Relaxed structures from a DFT study of N on O's site in amorphous In-Ga oxide (In:Ga = 2:1)

They can include metastable forms and reference structures, such as a clean host or a free molecule. Learned potentials proposed many of the starting structures, and made any amorphous part.

A periodic cell (Ga24In48NO107, charge +1), relaxed in r2SCAN:
180
Lattice="13.1881 0 0 0 13.1881 0 0 0 13.1881" pbc="T T T"
In 2.481 0.745 0.18
In 8.289 0.962 0.216
O 2.833 11.824 0.233
O 7.453 7.188 0.352
O 11.866 10.589 0.404
In 0.703 11.11 0.415
O 10.161 12.883 0.475
O 2.328 6.91 0.667
O 10.413 8.092 0.686
Ga 0.459 7.014 0.769
Ga 4.434 11.04 0.819
O 3.828 3.658 0.934
Ga 8.657 8.429 1.015
O 8.126 10.193 0.981
In 11.863 0.854 1.061
O 0.701 0.27 1.217
O 6.418 1.966 1.328
Ga 0.304 3.989 1.292
O 12.006 2.933 1.362
In 10.234 3.983 1.528
O 0.286 8.707 1.513
O 7.618 4.745 1.585
Ga 11.65 9.221 1.642
O 5.577 8.434 1.761
O 9.06 2.322 1.896
O 7.727 12.939 1.888
O 3.571 0.834 2.043
O 12.915 5.737 1.96
In 3.545 7.672 2.226
In 9.404 11.771 2.182
In 6.674 6.586 2.297
In 5.753 0.227 2.446
Ga 7.178 3.215 2.5
O 5.163 11.33 2.484
O 4.644 6.008 2.64
O 0.656 11.231 2.623
O 1.453 3.648 2.653
O 3.002 9.605 2.658
O 8.214 8.16 2.817
O 10.957 0.077 2.941
In 3.452 2.902 2.903
In 6.754 9.902 2.852
O 10.834 10.383 2.936
O 10.115 5.286 3.094
In 1.84 13.066 3.114
O 11.597 8.017 3.277
O 5.49 3.46 3.442
Ga 11.652 6.202 3.428
In 1.03 9.277 3.499
In 9.749 1.64 3.759
O 1.949 7.288 3.852
O 8.397 10.697 3.894
In 1.417 5.236 3.984
In 12.134 11.85 4.032
In 9.777 8.762 4.11
Ga 3.861 10.36 4.105
O 6.884 5.924 4.217
O 8.05 3.137 4.253
O 5.658 0.677 4.45
Ga 5.039 5.325 4.378
O 2.543 1.542 4.452
O 11.144 2.944 4.487
O 3.255 4.442 4.549
O 3.096 11.961 4.489
O 0.369 0.055 4.616
O 5.494 9.661 4.638
In 8.713 5.166 4.736
O 12.726 5.544 4.784
O 8.755 0.354 5.039
O 13.185 10.24 5.091
O 9.862 6.858 5.219
In 6.165 2.551 5.261
O 2.664 9.588 5.438
In 3.965 0.307 5.638
O 4.672 6.838 5.559
Ga 1.118 1.29 5.791
In 8.949 11.511 5.782
In 2.79 7.561 5.881
O 11.03 11.799 5.904
O 5.507 4.403 6.062
O 9.73 9.41 6.142
Ga 11.404 2.837 6.229
Ga 6.154 9.556 6.319
In 1.499 11.188 6.328
O 4.444 2.118 6.639
In 3.342 3.914 6.626
O 1.84 5.74 6.632
O 7.051 11.161 6.603
Ga 8.78 1.155 6.658
In 11.775 9.873 6.723
O 12.47 1.395 6.823
O 1.488 2.853 6.779
In 12.875 6.035 6.79
O 2.095 13.17 6.806
O 8.068 5.455 6.912
O 9.725 2.692 6.993
O 12.901 8.099 7.027
O 7.177 1.949 7.062
In 5.939 6.168 7.124
In 9.216 7.5 7.07
O 6.971 8.102 7.051
O 12.028 4.115 7.5
O 4.771 12.725 7.521
O 9.342 12.954 7.685
O 12.94 11.345 7.785
O 3.223 7.813 7.918
In 8.142 3.662 8.031
In 11.55 12.923 7.964
O 5.29 9.925 8.14
O 10.969 6.613 8.166
Ga 6.199 11.693 8.175
O 2.365 10.767 8.284
In 5.497 1.615 8.385
O 4.21 5.091 8.388
In 0.23 2.619 8.456
Ga 3.494 9.411 8.704
In 2.369 6.085 8.762
O 11.147 9.354 8.763
In 2.968 12.782 8.792
Ga 12.385 7.897 8.898
Ga 11.069 4.97 8.95
O 0.195 6.148 9.024
O 8.794 8.103 9.067
In 6.803 8.819 9.276
O 7.907 10.737 9.273
O 6.503 3.286 9.363
O 9.245 4.785 9.435
O 6.599 6.482 9.37
O 6.516 13.102 9.407
O 12.074 1.331 9.522
O 3.744 1.434 9.484
O 1.089 12.956 9.63
O 8.929 1.923 9.745
O 0.558 8.87 9.668
Ga 9.705 10.027 9.676
In 8.659 12.935 9.712
O 1.542 3.561 9.754
Ga 8.456 6.43 9.79
In 0.473 10.927 9.813
O 10.55 11.885 9.793
In 5.276 5.041 10.323
O 11.789 4.118 10.39
O 3.507 8.934 10.465
O 3.986 11.761 10.472
Ga 2.798 2.424 10.733
Ga 7.642 2.72 10.909
O 2.373 6.117 10.859
Ga 0.022 0.575 10.99
In 10.678 2.411 10.957
In 0.443 4.997 11.014
O 3.944 3.767 11.341
In 1.637 8.072 11.271
O 6.557 9.165 11.296
In 5.354 13.093 11.325
O 11.948 7.468 11.411
O 8.943 6.734 11.483
O 9.561 9.967 11.528
Ga 3.336 10.454 11.591
O 12.851 11.988 11.575
O 1.455 1.564 11.716
O 6.736 4.191 11.77
O 8.444 12.615 11.761
O 6.673 1.471 11.86
O 1.515 10.113 11.862
In 10.802 11.637 12.049
O 4.902 6.22 12.149
N 13.146 6.893 12.073
O 11.852 1.241 12.161
O 4.051 1.266 12.195
In 7.609 10.751 12.16
O 9.047 2.781 12.293
Ga 10.533 6.942 12.404
In 5.563 8.051 12.713
In 3.15 5.199 12.848
In 8.147 5.243 12.806
In 5.282 2.825 12.915
O 1.134 4.369 12.91
O 5.806 11.781 12.9
O 4.098 9.525 13.025
O 10.263 5.277 13.145

A periodic cell (Ga24In48NO107, charge +1), relaxed in HSE06:
180
Lattice="13.1881 0 0 0 13.1881 0 0 0 13.1881" pbc="T T T"
O 10.211 5.262 0.016
In 2.498 0.72 0.166
In 8.31 0.956 0.2
O 2.868 11.816 0.205
O 7.432 7.187 0.357
O 11.885 10.571 0.389
In 0.699 11.138 0.416
O 10.187 12.88 0.457
O 2.336 6.885 0.711
O 10.381 8.095 0.686
Ga 0.471 7.004 0.776
Ga 4.491 11.062 0.774
O 3.862 3.687 0.935
In 11.878 0.857 1.045
Ga 8.63 8.429 1.017
O 8.12 10.193 0.96
O 0.704 0.226 1.176
O 6.41 1.968 1.345
Ga 0.321 4.001 1.3
O 12.036 2.925 1.381
O 0.266 8.678 1.545
In 10.272 3.971 1.57
O 7.559 4.759 1.599
Ga 11.636 9.214 1.632
O 5.566 8.434 1.758
O 9.065 2.34 1.897
O 7.754 12.958 1.869
O 3.546 0.852 2.032
O 12.893 5.734 1.951
In 3.543 7.68 2.239
In 9.412 11.772 2.162
In 6.646 6.597 2.307
O 5.207 11.356 2.431
In 5.783 0.236 2.46
Ga 7.158 3.227 2.511
O 0.668 11.23 2.614
O 1.48 3.699 2.658
O 4.631 6.034 2.685
O 3.005 9.586 2.723
O 8.185 8.174 2.816
In 6.744 9.91 2.841
O 10.954 0.073 2.918
In 3.455 2.917 2.896
O 10.835 10.387 2.92
O 10.126 5.255 3.136
In 1.857 13.065 3.107
O 11.551 8.007 3.27
Ga 11.653 6.2 3.431
O 5.471 3.461 3.46
In 1.022 9.283 3.485
In 9.742 1.628 3.747
O 1.943 7.308 3.898
O 8.391 10.71 3.866
In 1.433 5.257 4.009
In 12.146 11.866 4.015
In 9.755 8.758 4.094
O 6.869 5.928 4.218
Ga 3.848 10.345 4.165
O 8.033 3.142 4.252
O 5.659 0.691 4.449
Ga 5.03 5.332 4.405
O 0.354 0.113 4.548
O 2.558 1.543 4.452
O 11.139 2.897 4.499
O 3.128 11.975 4.459
O 3.25 4.448 4.577
O 5.509 9.687 4.642
In 8.685 5.174 4.74
O 12.739 5.564 4.787
O 8.765 0.357 5.042
O 0.032 10.261 5.085
O 9.805 6.872 5.219
In 6.16 2.559 5.266
O 2.717 9.607 5.531
In 3.962 0.315 5.628
O 4.675 6.838 5.605
In 8.952 11.512 5.748
Ga 1.125 1.278 5.774
In 2.8 7.564 5.907
O 11.03 11.787 5.865
O 5.502 4.401 6.077
O 9.724 9.415 6.106
Ga 11.4 2.82 6.237
Ga 6.167 9.553 6.321
In 1.497 11.157 6.377
O 4.451 2.114 6.643
In 3.346 3.906 6.638
O 1.839 5.748 6.646
O 7.068 11.153 6.613
Ga 8.782 1.151 6.66
In 11.763 9.888 6.686
O 12.473 1.384 6.829
O 1.507 2.822 6.79
In 12.888 6.041 6.793
O 2.086 13.138 6.782
O 8.058 5.432 6.908
O 9.724 2.684 7
O 12.889 8.114 6.996
O 7.179 1.945 7.059
In 5.96 6.155 7.134
In 9.232 7.513 7.073
O 6.969 8.105 7.066
O 12.043 4.105 7.497
O 4.754 12.727 7.514
O 9.367 12.959 7.683
O 12.918 11.343 7.786
O 3.181 7.828 7.943
In 8.144 3.652 8.028
In 11.556 12.934 7.973
O 10.991 6.599 8.129
O 5.3 9.927 8.154
Ga 6.178 11.699 8.153
O 2.355 10.771 8.321
In 5.501 1.613 8.381
In 0.238 2.618 8.444
O 4.187 5.074 8.4
O 11.084 9.331 8.683
Ga 3.501 9.42 8.719
In 2.37 6.087 8.772
Ga 12.369 7.917 8.845
In 2.963 12.791 8.793
Ga 11.082 4.97 8.939
O 0.2 6.178 9.016
O 8.789 8.04 9.06
In 6.844 8.825 9.266
O 7.943 10.72 9.271
O 6.517 3.264 9.365
O 9.26 4.776 9.405
O 6.588 6.441 9.36
O 6.52 13.085 9.39
O 12.086 1.348 9.52
O 3.751 1.434 9.481
O 1.084 12.968 9.617
O 0.462 8.913 9.7
Ga 9.733 10.065 9.663
In 8.667 12.932 9.704
O 8.94 1.906 9.752
O 1.517 3.55 9.768
Ga 8.437 6.391 9.796
In 0.469 10.958 9.817
O 10.568 11.893 9.784
In 5.277 5.023 10.326
O 11.782 4.142 10.401
O 3.452 8.953 10.475
O 3.964 11.775 10.479
Ga 2.798 2.43 10.726
Ga 7.647 2.699 10.914
O 2.346 6.137 10.861
Ga 0.025 0.595 10.989
In 10.685 2.419 10.95
In 0.441 5.007 11.023
In 1.582 8.091 11.244
O 3.941 3.767 11.342
O 6.58 9.143 11.282
In 5.352 13.095 11.307
O 8.932 6.673 11.491
O 11.94 7.421 11.482
O 9.587 9.975 11.508
Ga 3.309 10.469 11.606
O 12.843 12.01 11.563
O 1.484 1.542 11.712
O 8.467 12.601 11.743
O 6.737 4.171 11.777
O 6.679 1.455 11.868
O 1.496 10.117 11.886
In 10.815 11.625 12.05
O 4.891 6.228 12.128
N 13.148 6.891 12.089
In 7.633 10.739 12.13
O 4.07 1.263 12.2
O 11.876 1.287 12.16
O 9.052 2.747 12.28
Ga 10.503 6.908 12.435
In 5.56 8.05 12.695
In 3.154 5.204 12.845
In 8.115 5.233 12.84
O 5.841 11.769 12.834
In 5.284 2.814 12.921
O 1.143 4.37 12.912
O 4.125 9.536 13.014

A periodic cell (Ga24In48NO107, net moment 1 μB), relaxed in r2SCAN:
180
Lattice="13.1881 0 0 0 13.1881 0 0 0 13.1881" pbc="T T T"
In 2.474 0.88 0.205
In 8.298 0.972 0.234
O 7.512 7.386 0.348
O 11.96 10.563 0.332
In 0.759 11.196 0.386
O 2.796 11.95 0.352
O 10.242 12.893 0.496
O 10.561 8.165 0.576
O 2.484 6.942 0.788
Ga 4.43 11.173 0.792
O 3.675 3.603 0.904
Ga 8.814 8.539 0.934
Ga 0.649 7.025 1.014
O 8.198 10.281 0.954
In 11.867 0.96 1.065
In 9.979 4.066 1.105
O 0.699 0.39 1.239
O 6.372 1.989 1.321
O 11.853 3.08 1.263
Ga 0.202 4.042 1.408
O 7.589 4.797 1.444
O 0.411 8.777 1.56
Ga 11.757 9.264 1.632
O 9.025 2.372 1.842
O 5.636 8.448 1.862
O 7.775 13.008 1.945
O 3.585 0.875 2.059
O 13.01 5.782 2.137
In 9.458 11.838 2.19
Ga 7.125 3.284 2.431
In 6.844 6.654 2.373
In 3.655 7.641 2.42
O 5.21 11.388 2.442
In 5.777 0.266 2.47
O 4.793 5.96 2.542
O 0.688 11.291 2.625
O 1.329 3.563 2.747
O 8.332 8.239 2.744
O 10.09 5.291 2.806
O 3.074 9.575 2.787
In 6.806 9.989 2.832
In 3.378 2.894 2.929
O 10.934 10.475 2.908
O 10.977 0.214 2.983
In 1.906 13.064 3.109
O 11.636 8.064 3.205
O 5.432 3.437 3.423
Ga 11.501 6.244 3.475
In 1.088 9.339 3.521
In 9.693 1.744 3.719
O 1.933 7.288 3.895
O 8.468 10.768 3.882
In 12.186 11.932 4.045
In 1.321 5.231 4.052
In 9.846 8.84 4.053
O 7.961 3.091 4.15
O 6.994 5.801 4.236
Ga 3.916 10.332 4.234
Ga 5.033 5.237 4.273
O 0.368 0.21 4.511
O 5.725 0.637 4.487
O 2.654 1.506 4.516
O 3.204 4.451 4.527
O 3.116 11.935 4.506
In 8.93 4.996 4.648
O 10.658 3.315 4.729
O 5.606 9.792 4.667
O 12.614 5.554 4.797
O 10.023 6.808 5.023
O 8.857 0.441 5.108
O 0.079 10.29 5.123
In 6.19 2.537 5.261
O 4.655 6.852 5.34
O 2.792 9.554 5.6
In 4.052 0.208 5.694
Ga 1.187 1.247 5.789
In 9.002 11.57 5.788
In 2.792 7.479 5.92
O 11.094 11.844 5.925
O 5.456 4.399 6.022
O 9.835 9.416 6.052
Ga 11.37 2.919 6.325
Ga 6.307 9.567 6.344
O 7.242 8.042 6.472
In 1.566 11.085 6.464
In 3.372 3.825 6.61
O 1.689 5.725 6.586
Ga 8.826 1.21 6.745
O 4.527 2.029 6.663
In 6.19 6.24 6.703
In 12.779 6.201 6.737
In 11.809 9.92 6.745
O 7.18 11.148 6.714
O 12.446 1.435 6.764
O 1.546 2.772 6.794
O 8.243 5.393 6.779
O 2.12 13.094 6.827
In 9.251 7.488 6.912
O 7.255 2.09 7.079
O 12.951 8.211 7.22
O 9.85 2.618 7.311
O 12.143 4.162 7.52
O 4.8 12.487 7.547
O 9.354 12.952 7.722
O 10.945 6.63 7.946
O 12.981 11.368 7.862
O 2.986 7.691 7.976
In 11.556 12.943 7.98
In 8.299 3.796 8.138
O 5.423 9.672 8.151
Ga 6.293 11.57 8.323
In 5.594 1.716 8.42
In 0.252 2.612 8.425
O 2.396 10.638 8.42
O 3.849 4.652 8.489
Ga 3.591 9.248 8.661
O 10.974 9.441 8.667
In 2.222 5.882 8.767
O 5.856 6.573 8.777
In 3.072 12.718 8.811
O 8.671 8.196 8.926
Ga 11.336 5.09 9.014
Ga 12.102 7.943 9.025
O 13.165 6.108 9.171
O 6.518 0.018 9.394
O 6.598 3.397 9.382
O 12.157 1.294 9.507
O 3.829 1.412 9.502
O 9.492 4.921 9.46
O 7.809 10.9 9.451
In 6.662 8.3 9.582
Ga 9.562 10.068 9.638
O 1.239 12.944 9.722
O 8.93 1.968 9.833
O 1.512 3.587 9.758
O 10.549 11.929 9.84
In 8.657 12.989 9.757
In 0.535 10.939 9.875
Ga 9.202 6.714 9.962
O 0.143 8.895 10.023
In 5.297 5.076 10.175
O 3.51 8.801 10.448
O 11.858 4.05 10.464
O 4.114 11.696 10.462
O 10.872 7.191 10.589
Ga 2.848 2.472 10.68
In 10.704 2.396 10.944
O 2.208 6.152 10.921
O 7.644 6.642 10.859
Ga 0.092 0.606 11.003
Ga 7.665 2.777 10.997
In 0.432 4.926 11.089
O 3.927 3.855 11.326
In 1.543 8.081 11.29
In 5.364 13.155 11.295
O 6.366 9.295 11.352
O 9.513 9.973 11.505
Ga 3.476 10.335 11.501
O 12.909 12.029 11.609
O 1.469 1.697 11.715
O 6.625 4.126 11.834
O 1.635 10.125 11.846
O 8.509 12.658 11.816
O 6.711 1.479 11.889
In 10.82 11.643 12.036
O 4.943 6.278 12.137
In 7.587 10.807 12.109
O 4.047 1.302 12.171
O 11.898 1.265 12.152
O 9.129 2.824 12.356
Ga 11.111 6.963 12.413
N 13.033 6.913 12.463
In 7.851 5.558 12.606
O 9.983 5.547 12.805
In 5.546 8.102 12.837
In 5.245 2.854 12.922
In 3.2 5.266 12.86
O 5.825 11.884 12.901
O 1.044 4.585 13.042
O 4.106 9.604 13.083

A periodic cell (Ga24In48NO107, net moment 1 μB), relaxed in HSE06:
180
Lattice="13.1881 0 0 0 13.1881 0 0 0 13.1881" pbc="T T T"
In 2.482 0.828 0.208
In 8.309 0.977 0.228
O 11.996 10.553 0.339
O 7.502 7.352 0.355
In 0.766 11.214 0.418
O 2.819 11.924 0.352
O 10.261 12.877 0.486
O 10.534 8.209 0.557
O 2.482 6.917 0.83
Ga 4.465 11.162 0.772
O 3.731 3.658 0.918
Ga 8.787 8.527 0.938
O 8.184 10.269 0.947
In 11.873 0.958 1.05
In 10.013 4.058 1.125
Ga 0.663 7.049 1.093
O 0.687 0.334 1.208
O 6.365 1.994 1.343
O 11.883 3.072 1.26
Ga 0.222 4.053 1.38
O 7.58 4.793 1.444
Ga 11.753 9.266 1.65
O 0.406 8.784 1.668
O 9.054 2.366 1.829
O 5.641 8.444 1.841
O 7.793 13.019 1.928
O 3.565 0.893 2.052
O 13.012 5.771 2.149
In 9.462 11.836 2.177
Ga 7.102 3.301 2.441
In 6.832 6.641 2.372
In 3.664 7.654 2.41
O 5.253 11.404 2.412
In 5.805 0.271 2.486
O 4.795 5.989 2.584
O 1.361 3.595 2.718
O 8.305 8.237 2.747
O 0.724 11.305 2.651
O 10.092 5.25 2.83
O 3.114 9.583 2.782
In 6.803 9.976 2.827
In 3.385 2.911 2.922
O 10.934 10.484 2.91
O 10.976 0.214 2.97
In 1.923 13.069 3.116
O 11.548 8.032 3.17
O 5.417 3.451 3.442
Ga 11.484 6.227 3.493
In 1.15 9.386 3.567
In 9.686 1.738 3.709
O 1.953 7.291 3.888
O 8.46 10.77 3.86
In 1.325 5.245 4.033
In 9.822 8.828 4.044
In 12.186 11.946 4.042
O 7.947 3.08 4.139
O 6.994 5.782 4.224
Ga 3.931 10.348 4.232
Ga 5.025 5.25 4.3
O 0.37 0.227 4.491
O 5.722 0.668 4.487
O 2.668 1.506 4.505
O 3.175 11.964 4.481
O 3.189 4.46 4.552
O 10.633 3.289 4.746
In 8.91 4.983 4.653
O 5.609 9.794 4.677
O 12.633 5.574 4.8
O 9.998 6.783 5.029
O 8.864 0.442 5.107
O 0.066 10.316 5.13
In 6.178 2.559 5.269
O 4.667 6.852 5.38
O 2.72 9.567 5.528
In 4.062 0.224 5.698
Ga 1.21 1.246 5.763
In 8.996 11.57 5.758
In 2.804 7.492 5.895
O 11.073 11.835 5.91
O 5.444 4.405 6.042
O 9.827 9.402 6.026
Ga 11.35 2.907 6.338
Ga 6.321 9.557 6.351
O 7.232 8.024 6.484
In 1.537 11.089 6.482
In 3.358 3.839 6.632
O 1.69 5.776 6.601
Ga 8.816 1.206 6.742
O 4.518 2.042 6.681
In 6.184 6.232 6.74
In 12.785 6.194 6.745
In 11.786 9.928 6.731
O 7.196 11.137 6.709
O 12.424 1.42 6.763
O 1.539 2.767 6.767
O 8.221 5.374 6.787
O 2.125 13.084 6.808
In 9.247 7.476 6.903
O 7.247 2.085 7.072
O 12.904 8.21 7.193
O 9.827 2.616 7.315
O 12.146 4.14 7.522
O 4.818 12.503 7.548
O 9.355 12.964 7.729
O 10.947 6.619 7.947
O 3.019 7.749 7.936
O 12.954 11.375 7.861
In 11.537 12.946 7.981
In 8.296 3.792 8.148
O 5.439 9.682 8.164
Ga 6.312 11.563 8.319
In 5.609 1.685 8.412
In 0.251 2.566 8.384
O 2.408 10.656 8.392
O 3.789 4.703 8.498
O 10.935 9.439 8.639
Ga 3.606 9.28 8.68
In 2.223 6 8.752
O 5.863 6.548 8.813
In 3.082 12.707 8.807
O 8.669 8.142 8.903
Ga 11.366 5.086 9.017
Ga 12.082 7.959 8.994
O 13.18 6.084 9.145
O 6.525 0.002 9.402
O 6.594 3.381 9.381
O 9.517 4.901 9.445
O 7.829 10.907 9.443
O 12.157 1.287 9.501
O 3.878 1.365 9.532
In 6.7 8.256 9.602
Ga 9.582 10.124 9.638
O 1.523 3.432 9.748
O 1.248 12.941 9.713
O 10.541 11.935 9.84
In 8.659 12.996 9.768
O 8.929 1.961 9.854
Ga 9.232 6.691 9.944
O 0.145 8.926 9.947
In 0.524 10.96 9.867
In 5.263 5.052 10.183
O 3.434 8.812 10.447
O 11.863 4.056 10.482
O 4.082 11.695 10.484
O 10.894 7.176 10.584
Ga 2.876 2.4 10.712
In 10.7 2.405 10.945
O 2.119 6.164 10.911
O 7.706 6.632 10.886
Ga 0.085 0.605 10.995
Ga 7.652 2.774 11.004
In 0.517 4.758 11.029
O 3.898 3.846 11.328
In 1.438 8.102 11.297
In 5.353 13.158 11.287
O 6.409 9.263 11.352
O 9.526 9.998 11.499
Ga 3.428 10.331 11.515
O 12.886 12.034 11.581
O 1.484 1.641 11.742
O 6.617 4.137 11.836
O 8.499 12.664 11.819
O 6.702 1.484 11.905
O 1.596 10.134 11.868
In 10.837 11.626 12.045
O 11.9 1.29 12.145
O 4.886 6.297 12.097
In 7.596 10.808 12.105
O 4.051 1.309 12.188
O 9.123 2.837 12.349
Ga 11.107 7.006 12.414
In 7.894 5.532 12.612
N 13.023 7.145 12.565
O 10.021 5.558 12.845
In 5.551 8.086 12.82
In 5.249 2.861 12.934
In 3.179 5.269 12.861
O 5.832 11.872 12.859
O 1.036 4.6 13.008
O 4.129 9.598 13.063

A periodic cell (Ga24In48NO107, charge -1), relaxed in r2SCAN:
180
Lattice="13.1881 0 0 0 13.1881 0 0 0 13.1881" pbc="T T T"
In 2.465 0.909 0.226
In 8.316 0.995 0.238
O 12.031 10.447 0.176
In 0.819 11.08 0.294
O 7.494 7.353 0.408
O 2.736 11.952 0.404
O 10.317 12.839 0.484
O 10.498 8.168 0.591
Ga 4.414 11.201 0.709
O 2.426 6.845 0.919
O 3.746 3.614 0.981
Ga 0.574 6.918 0.987
Ga 8.768 8.531 0.974
O 8.189 10.28 0.974
In 11.897 0.963 1.068
In 10.009 4.079 1.115
O 11.863 3.079 1.279
O 0.751 0.609 1.376
O 6.402 1.99 1.352
Ga 0.263 3.962 1.448
O 7.568 4.804 1.506
O 0.413 8.726 1.476
Ga 11.753 9.239 1.548
O 9.056 2.379 1.857
O 5.593 8.448 1.895
O 7.779 12.997 1.91
O 3.614 0.86 2.087
O 13.03 5.712 2.207
In 9.468 11.845 2.169
In 6.817 6.661 2.43
O 5.196 11.4 2.362
In 5.774 0.26 2.464
Ga 7.121 3.286 2.469
In 3.613 7.614 2.49
O 0.654 11.283 2.547
O 4.783 5.959 2.598
O 1.33 3.517 2.848
O 10.105 5.299 2.821
O 8.298 8.25 2.782
In 6.78 10.03 2.816
O 10.951 10.451 2.815
O 3.015 9.528 2.927
O 10.99 0.223 2.978
In 3.381 2.877 2.97
In 1.919 13.045 3.11
O 11.705 8.066 3.201
O 5.432 3.434 3.472
Ga 11.512 6.242 3.529
In 0.971 9.275 3.453
In 9.732 1.771 3.733
O 8.483 10.794 3.843
O 1.885 7.293 4.002
In 9.873 8.847 4.015
In 12.211 11.919 3.986
In 1.297 5.219 4.087
O 7.975 3.1 4.172
Ga 5.007 5.225 4.319
O 6.982 5.804 4.29
Ga 3.876 10.27 4.366
O 5.731 0.634 4.492
O 2.655 1.49 4.54
O 0.42 0.119 4.58
O 3.193 4.461 4.585
O 5.627 9.839 4.638
O 3.09 11.896 4.551
In 8.939 5.008 4.658
O 10.681 3.343 4.755
O 12.614 5.579 4.878
O 10.04 6.825 5.001
O 8.864 0.477 5.106
O 0.139 10.262 5.107
In 6.2 2.536 5.287
O 4.627 6.863 5.367
In 4.055 0.216 5.695
In 9.036 11.602 5.74
Ga 1.187 1.251 5.823
O 11.111 11.837 5.812
O 2.975 9.569 5.89
In 2.763 7.452 5.996
O 9.831 9.43 5.999
O 5.465 4.41 6.066
O 7.292 8.062 6.342
Ga 6.375 9.606 6.293
Ga 11.385 2.969 6.362
In 1.573 11.125 6.447
O 4.534 2.045 6.678
In 3.388 3.866 6.678
O 1.675 5.702 6.702
In 6.237 6.272 6.663
In 11.778 9.986 6.717
O 7.225 11.207 6.668
Ga 8.854 1.205 6.762
O 12.474 1.482 6.769
O 1.577 2.78 6.83
O 8.272 5.401 6.783
In 12.785 6.238 6.825
In 9.247 7.527 6.896
O 2.148 13.115 6.852
O 7.278 2.086 7.092
O 12.859 8.273 7.247
O 9.866 2.621 7.324
O 12.114 4.219 7.584
O 4.804 12.523 7.554
O 9.432 12.944 7.708
O 12.961 11.396 7.826
O 10.869 6.676 7.958
O 5.457 9.722 7.989
In 8.313 3.795 8.144
O 2.845 7.717 8.052
In 11.628 13.043 8.069
Ga 6.321 11.624 8.271
In 5.604 1.747 8.436
In 0.287 2.74 8.451
Ga 3.62 9.298 8.466
O 2.38 10.67 8.462
O 3.83 4.641 8.58
O 10.765 9.502 8.589
O 5.819 6.565 8.714
In 3.073 12.769 8.827
In 2.201 5.881 8.908
Ga 11.937 8.029 8.997
O 8.439 8.181 8.977
Ga 11.314 5.181 9.114
O 13.056 6.218 9.227
O 6.553 0.057 9.375
O 6.614 3.415 9.398
O 7.791 10.961 9.429
O 3.834 1.46 9.536
O 12.226 1.451 9.527
O 9.451 4.94 9.477
Ga 9.303 9.817 9.62
O 1.172 13.011 9.608
In 6.323 8.325 9.662
O 8.944 1.987 9.832
O 1.484 3.731 9.836
In 0.586 10.98 9.834
In 8.724 12.982 9.757
O 10.746 12.301 9.936
Ga 9 6.683 9.985
O 13.049 9.048 10.054
In 5.361 5.103 10.216
O 4.164 8.845 10.188
O 4.088 11.743 10.465
O 11.81 4.117 10.553
O 10.663 7.25 10.591
Ga 2.84 2.567 10.676
In 10.729 2.388 10.944
O 7.436 6.498 10.859
Ga 0.13 0.64 10.99
Ga 7.68 2.769 11.008
O 2.122 6.294 11.004
In 0.351 4.98 11.308
Ga 3.624 10.181 11.323
In 5.37 13.184 11.268
O 3.94 3.888 11.366
In 1.048 8.054 11.382
O 9.54 10.067 11.436
O 6.593 9.226 11.496
O 1.775 10.002 11.624
O 1.523 1.683 11.676
O 13.093 12.052 11.669
O 8.526 12.703 11.823
O 6.72 1.478 11.899
O 6.623 4.082 11.881
In 10.918 11.67 11.969
O 4.073 1.284 12.238
O 11.937 1.256 12.157
O 4.926 6.283 12.199
In 7.631 10.869 12.158
O 9.151 2.806 12.369
Ga 11.047 6.988 12.393
N 12.904 6.799 12.492
In 7.809 5.531 12.664
O 9.92 5.562 12.826
In 3.194 5.255 12.921
In 5.559 8.098 12.9
O 5.821 11.896 12.854
In 5.252 2.84 12.96
O 4.11 9.61 13.018
O 1.183 4.338 13.101
